Relaxed structures from a DFT study of the midpoint of the slip by 1/6[11-2] on (111) in a random fcc Ag0.25Au0.75 alloy

They can include metastable forms and reference structures, such as a clean host or a free molecule. Learned potentials proposed many of the starting structures, and made any amorphous part.

The alloy (18 Ag and 54 Au atoms), relaxed in r2SCAN with the slip held at 50% of its length:
72
Lattice="8.7372 -5.0444 0 0 10.0889 0 -0.7281 0.4204 14.3458" pbc="T T T"
Ag 5.096 -1.258 1.321
Au 8.028 -1.263 1.334
Au 2.177 -1.249 1.341
Au 0.74 1.252 1.335
Ag 3.631 1.272 1.318
Au 6.549 1.263 1.349
Ag 5.098 3.777 1.316
Au 0.743 6.321 1.345
Au 3.668 6.308 1.342
Au 6.576 6.284 1.321
Au 2.192 3.791 1.351
Au 8.004 3.777 1.36
Au 8.024 -2.954 3.723
Ag 0.733 -0.416 3.729
Au 3.632 -0.419 3.71
Au 6.552 -0.434 3.705
Au 2.191 2.107 3.724
Au 5.102 2.089 3.705
Ag 8.008 2.097 3.724
Au 0.732 4.64 3.739
Au 3.662 4.618 3.709
Ag 6.563 4.609 3.722
Au 5.113 7.13 3.702
Au 2.182 7.166 3.731
Au 3.619 -2.085 6.1
Au 6.557 -2.121 6.087
Ag 2.185 0.431 6.1
Au 5.087 0.411 6.098
Au 8.01 0.406 6.099
Ag 0.733 2.932 6.105
Au 3.64 2.942 6.096
Au 6.566 2.931 6.088
Au 8.031 5.446 6.087
Au 2.179 5.471 6.1
Au 5.095 5.456 6.092
Ag 0.723 7.983 6.092
Au 8.01 -1.275 8.475
Au 5.068 -1.249 8.471
Au 0.742 1.249 8.471
Ag 3.633 1.266 8.463
Au 6.551 1.256 8.478
Ag 2.175 3.78 8.463
Au 5.086 3.785 8.468
Au 8.022 3.773 8.472
Au 0.722 6.303 8.481
Au 3.612 6.32 8.476
Au 6.552 6.305 8.466
Ag 2.173 8.828 8.48
Au 5.08 -2.928 10.829
Au 2.169 2.079 10.847
Au 5.087 2.102 10.824
Au 3.617 4.619 10.828
Au 6.553 4.634 10.848
Au 8.01 -2.938 10.876
Au 0.736 -0.423 10.864
Ag 3.638 -0.418 10.857
Au 6.547 -0.4 10.85
Ag 8.006 2.118 10.854
Au 0.723 4.624 10.859
Ag 2.171 7.143 10.855
Ag 8.007 -4.614 13.243
Au 6.541 -2.067 13.227
Ag 2.193 0.399 13.243
Au 5.089 0.445 13.239
Au 8.02 0.444 13.231
Au 3.635 2.923 13.21
Au 6.543 2.97 13.237
Au 2.199 5.439 13.246
Au 5.101 5.477 13.211
Au 0.734 7.995 13.221
Au 3.638 7.979 13.222
Ag 0.735 2.939 13.252

The alloy (18 Ag and 54 Au atoms), relaxed in r2SCAN with the slip held at 50% of its length:
72
Lattice="8.7372 -5.0444 0 0 10.0889 0 0 -0.8407 14.3456" pbc="T T T"
Au 7.298 -4.203 1.249
Au 2.934 -1.682 1.24
Au 2.911 3.333 1.248
Ag 5.829 3.379 1.247
Au 4.374 5.875 1.242
Au 0.004 8.397 1.249
Ag 5.839 -1.662 1.262
Au 8.736 -1.674 1.271
Au 1.457 0.811 1.262
Ag 4.365 0.848 1.252
Au 7.284 0.874 1.253
Au 1.47 5.892 1.255
Au 4.354 -1.663 3.696
Au 7.289 -1.704 3.719
Au 0.007 0.823 3.727
Au 5.843 0.823 3.678
Au 2.915 0.854 3.721
Au 4.383 3.35 3.685
Ag 7.292 3.342 3.7
Au 1.471 3.382 3.72
Ag 0.005 5.868 3.696
Au 2.912 5.915 3.703
Au 5.827 5.869 3.681
Ag 1.46 8.419 3.693
Au 7.281 -3.389 6.092
Ag 2.91 -0.829 6.091
Au 5.813 -0.846 6.087
Ag 1.461 1.674 6.099
Au 4.371 1.68 6.091
Au 7.296 1.667 6.073
Au 0.004 4.192 6.09
Au 2.912 4.213 6.088
Au 5.823 4.194 6.074
Ag 1.45 6.725 6.066
Au 4.346 6.746 6.084
Au 0.021 9.224 6.08
Au 5.794 -2.509 8.461
Au 1.47 -0.012 8.461
Ag 4.36 0.005 8.456
Au 7.274 -0.005 8.472
Au 0.002 2.511 8.465
Ag 2.906 2.522 8.456
Au 5.814 2.523 8.459
Au 1.452 5.043 8.464
Au 7.279 5.04 8.461
Au 4.345 5.058 8.462
Au 0.011 7.554 8.46
Ag 2.9 7.567 8.462
Ag 4.365 -1.675 10.841
Au 7.273 -1.669 10.841
Au 2.901 0.822 10.838
Au 5.808 0.844 10.825
Au 1.45 3.36 10.848
Au 4.348 3.363 10.826
Au 7.274 3.373 10.841
Ag 0 5.896 10.833
Ag 2.906 5.884 10.834
Au 5.807 5.902 10.827
Au 1.464 8.405 10.845
Au 0.004 0.842 10.858
Au 7.287 -3.347 13.221
Ag 2.913 -0.846 13.224
Au 5.819 -0.823 13.227
Ag 1.451 1.67 13.237
Au 4.357 1.671 13.215
Au 7.279 1.697 13.201
Au 0.007 4.215 13.217
Au 2.914 4.194 13.207
Au 5.828 4.219 13.217
Ag 8.736 4.203 13.219
Au 1.469 6.734 13.187
Au 4.378 6.745 13.211

The alloy (18 Ag and 54 Au atoms), relaxed in r2SCAN with the slip held at 50% of its length:
72
Lattice="8.7372 -5.0444 0 0 10.0889 0 0.7281 0.4204 14.3489" pbc="T T T"
Ag 5.83 -1.676 1.235
Au 8.734 -1.679 1.225
Au 1.45 0.838 1.218
Ag 4.369 0.832 1.229
Au 2.924 3.344 1.206
Ag 5.839 3.362 1.244
Au 1.463 5.896 1.223
Au 4.389 5.87 1.23
Au 7.296 5.886 1.244
Au 2.916 8.417 1.232
Au 7.285 0.859 1.257
Au 8.745 3.372 1.257
Au 8.757 -3.346 3.636
Au 4.354 -0.87 3.616
Au 7.282 -0.837 3.612
Au 2.916 1.679 3.597
Au 5.821 1.665 3.611
Ag 8.751 1.694 3.635
Au 1.461 4.223 3.604
Au 4.369 4.178 3.613
Ag 7.294 4.204 3.635
Au 2.92 6.717 3.601
Au 5.836 6.704 3.62
Ag 1.471 9.265 3.623
Ag 3.628 0.426 6.048
Ag 2.173 7.965 6.048
Au 5.083 -2.081 6.078
Au 8.008 -2.104 6.081
Au 0.72 0.399 6.069
Au 6.553 0.419 6.071
Ag 2.19 2.93 6.055
Au 5.112 2.946 6.063
Au 8.022 2.929 6.074
Au 0.741 5.437 6.069
Au 3.649 5.473 6.066
Au 6.548 5.467 6.085
Ag 3.624 -1.262 8.441
Au 2.196 1.247 8.429
Ag 5.085 1.263 8.428
Ag 3.633 3.778 8.431
Au 8.006 -3.781 8.465
Au 6.522 -1.246 8.463
Au 8.007 1.258 8.468
Au 0.735 3.771 8.454
Au 6.54 3.782 8.462
Au 2.183 6.302 8.455
Au 5.072 6.32 8.466
Au 0.741 8.818 8.456
Au 6.533 -2.929 10.83
Au 2.195 -0.421 10.835
Ag 5.092 -0.415 10.829
Au 8.004 -0.406 10.83
Au 0.736 2.101 10.843
Au 3.63 2.081 10.813
Au 6.534 2.102 10.818
Au 2.18 4.626 10.832
Au 5.072 4.622 10.821
Au 8.001 4.63 10.84
Ag 0.728 7.16 10.83
Ag 3.632 7.151 10.828
Au 5.098 -2.083 13.209
Au 8.011 -2.088 13.201
Ag 0.724 0.421 13.207
Ag 3.641 0.417 13.21
Au 6.549 0.436 13.215
Ag 2.183 2.938 13.203
Au 5.089 2.928 13.201
Au 8.01 2.953 13.212
Au 0.73 5.477 13.205
Au 3.647 5.461 13.195
Au 6.562 5.473 13.216
Au 2.192 7.998 13.187

The alloy (18 Ag and 54 Au atoms), relaxed in r2SCAN with the slip held at 50% of its length:
72
Lattice="8.7372 -5.0444 0 0 10.0889 0 -0.7281 0.4204 14.3447" pbc="T T T"
Au 7.291 -4.207 1.222
Au 2.917 -1.667 1.228
Ag 5.829 -1.676 1.224
Au 1.456 0.84 1.219
Ag 4.367 0.836 1.222
Au 7.282 0.851 1.238
Au 2.924 3.347 1.211
Au -0.002 3.362 1.227
Ag 5.838 3.359 1.223
Au 1.468 5.896 1.225
Au 4.388 5.878 1.225
Au 0.005 8.414 1.234
Ag 1.462 -0.836 3.607
Au 4.363 -0.843 3.602
Au 7.279 -0.844 3.606
Au 0.011 1.674 3.616
Au 2.92 1.681 3.606
Au 5.833 1.672 3.593
Au 1.464 4.209 3.599
Au 4.39 4.193 3.584
Ag 7.295 4.195 3.609
Ag 0.003 6.724 3.602
Au 2.908 6.739 3.6
Au 5.831 6.713 3.599
Au 7.271 -2.535 5.981
Ag 2.919 0.003 5.988
Au 5.815 0.01 5.998
Ag 1.466 2.502 5.994
Au 4.366 2.538 5.984
Au 7.298 2.512 5.976
Au 0.018 5.022 5.986
Au 2.904 5.044 5.974
Au 5.819 5.044 5.982
Ag 1.451 7.548 5.982
Au 4.33 7.587 5.988
Au 0.03 10.065 5.981
Au 5.065 -1.253 8.434
Au 8.019 -1.283 8.424
Au 0.755 1.243 8.428
Ag 3.628 1.278 8.42
Ag 2.175 3.802 8.425
Au 5.089 3.782 8.436
Au 8.02 3.763 8.435
Au 0.715 6.306 8.446
Au 3.616 6.32 8.431
Au 6.558 6.295 8.433
Ag 2.168 8.831 8.432
Au 6.536 1.257 8.453
Au 5.079 -2.928 10.808
Au 8.015 -2.943 10.824
Au 0.734 -0.423 10.828
Ag 3.638 -0.416 10.817
Au 6.549 -0.409 10.809
Au 2.173 2.086 10.81
Au 5.076 2.103 10.812
Ag 8.007 2.113 10.821
Au 0.72 4.627 10.824
Au 3.62 4.623 10.805
Au 6.547 4.63 10.82
Ag 2.179 7.149 10.815
Ag 8.006 -4.62 13.193
Au 3.643 -2.085 13.195
Au 6.557 -2.085 13.186
Ag 2.184 0.415 13.2
Au 5.091 0.435 13.201
Au 8.013 0.431 13.199
Ag 0.725 2.938 13.198
Au 3.63 2.93 13.192
Au 6.555 2.955 13.193
Au 2.191 5.459 13.187
Au 5.103 5.474 13.193
Au 0.74 7.994 13.177

The alloy (18 Ag and 54 Au atoms), relaxed in r2SCAN with the slip held at 50% of its length:
72
Lattice="8.7372 -5.0444 0 0 10.0889 0 0 -0.8407 14.3463" pbc="T T T"
Au 7.293 -4.206 1.214
Au 2.916 -1.669 1.211
Ag 5.826 -1.677 1.214
Au 1.458 0.841 1.207
Ag 4.364 0.836 1.212
Au 7.283 0.851 1.224
Au 2.923 3.349 1.201
Au 0.003 3.362 1.218
Ag 5.836 3.36 1.216
Au 1.47 5.895 1.211
Au 4.383 5.878 1.214
Au 0.008 8.413 1.219
Au 5.832 -3.379 3.582
Ag 1.462 -0.833 3.594
Au 4.357 -0.84 3.588
Au 7.279 -0.847 3.582
Au 0.016 1.67 3.607
Au 2.92 1.684 3.599
Au 5.833 1.671 3.578
Au 1.465 4.213 3.597
Au 4.387 4.191 3.582
Ag 7.295 4.193 3.591
Ag 0.004 6.725 3.588
Au 2.909 6.742 3.593
Au 4.347 -2.502 5.974
Au 7.289 -2.539 5.956
Au 0.018 -0.026 5.962
Ag 2.912 0.007 5.981
Au 5.813 -0.005 5.967
Ag 1.464 2.513 5.979
Au 4.365 2.519 5.98
Au 7.293 2.512 5.957
Au 0.003 5.031 5.958
Au 5.823 5.033 5.963
Au 2.912 5.051 5.968
Ag 1.45 7.564 5.957
Au 7.279 -4.204 8.344
Au 5.816 -1.668 8.342
Au 1.455 0.82 8.337
Au 1.451 5.879 8.336
Ag 2.896 -1.687 8.365
Ag 4.361 0.845 8.351
Au 7.27 0.834 8.351
Au 8.736 3.34 8.361
Au 0.009 3.357 8.359
Ag 2.903 3.37 8.352
Au 5.808 3.365 8.352
Au 4.361 5.911 8.352
Au 8.733 -4.202 10.813
Ag 4.372 -1.674 10.796
Au 7.275 -1.668 10.799
Au 2.895 0.826 10.788
Au 5.822 0.834 10.797
Au 4.357 3.35 10.791
Au 1.453 3.379 10.813
Au 7.263 3.361 10.814
Ag 0.001 5.897 10.791
Ag 2.908 5.893 10.78
Au 5.811 5.895 10.794
Au 1.447 8.411 10.822
Au 7.284 -3.348 13.183
Ag 2.911 -0.843 13.181
Au 5.818 -0.829 13.196
Ag 1.454 1.681 13.186
Au 4.358 1.663 13.185
Au 7.285 1.691 13.19
Au 0.005 4.215 13.185
Au 2.922 4.202 13.167
Au 5.828 4.211 13.193
Ag 8.731 4.209 13.187
Au 1.469 6.733 13.161
Au 4.371 6.745 13.176

The alloy (18 Ag and 54 Au atoms), relaxed in r2SCAN with the slip held at 50% of its length:
72
Lattice="8.7372 -5.0444 0 0 10.0889 0 0.7281 0.4204 14.3459" pbc="T T T"
Ag 5.823 -1.676 1.193
Au 8.741 -1.679 1.204
Au 1.456 0.842 1.188
Ag 4.368 0.832 1.196
Au 7.279 0.847 1.2
Au 2.923 3.347 1.2
Ag 5.837 3.361 1.211
Au 8.742 3.37 1.209
Au 1.469 5.898 1.212
Au 4.391 5.879 1.222
Au 7.296 5.883 1.197
Au 2.913 8.42 1.197
Au 8.753 -3.374 3.588
Au 4.358 -0.843 3.574
Au 7.278 -0.847 3.569
Au 2.922 1.683 3.582
Au 5.836 1.668 3.569
Ag 8.735 1.681 3.576
Au 1.462 4.215 3.588
Au 4.387 4.193 3.579
Ag 7.294 4.192 3.585
Au 2.907 6.745 3.586
Au 5.838 6.71 3.576
Ag 1.462 9.256 3.579
Au 7.284 -2.542 5.947
Au 8.758 5.024 5.948
Ag 1.448 7.564 5.949
Ag 2.913 0.01 5.959
Au 5.814 -0.008 5.959
Au 8.738 -0.01 5.953
Ag 1.466 2.514 5.958
Au 4.372 2.521 5.961
Au 7.296 2.512 5.957
Au 5.825 5.031 5.963
Au 2.905 5.053 5.957
Au 4.344 7.581 5.96
Au 5.789 -1.674 8.325
Au 8.735 -1.693 8.315
Au 1.471 0.829 8.321
Ag 4.363 0.849 8.327
Au 7.272 0.84 8.345
Ag 2.908 3.361 8.326
Au 5.817 3.368 8.349
Au 8.752 3.355 8.344
Au 1.449 5.882 8.339
Au 4.342 5.892 8.338
Au 7.28 5.884 8.332
Ag 2.904 8.402 8.34
Au 8.742 -3.342 10.722
Ag 4.369 -0.841 10.718
Au 7.259 -0.833 10.697
Au 2.896 1.663 10.715
Au 5.806 1.699 10.711
Ag 8.732 1.692 10.721
Au 1.432 4.206 10.711
Au 4.342 4.195 10.724
Au 7.305 4.228 10.735
Ag 2.9 6.701 10.724
Au 5.803 6.73 10.704
Au 1.488 9.247 10.716
Au 6.545 0.424 13.15
Au 2.179 7.995 13.144
Au 5.084 -2.103 13.165
Au 8.017 -2.075 13.165
Ag 0.724 0.429 13.159
Ag 3.636 0.419 13.169
Ag 2.191 2.95 13.159
Au 5.089 2.931 13.181
Au 7.997 2.948 13.173
Au 0.75 5.473 13.164
Au 3.66 5.459 13.182
Au 6.564 5.482 13.177
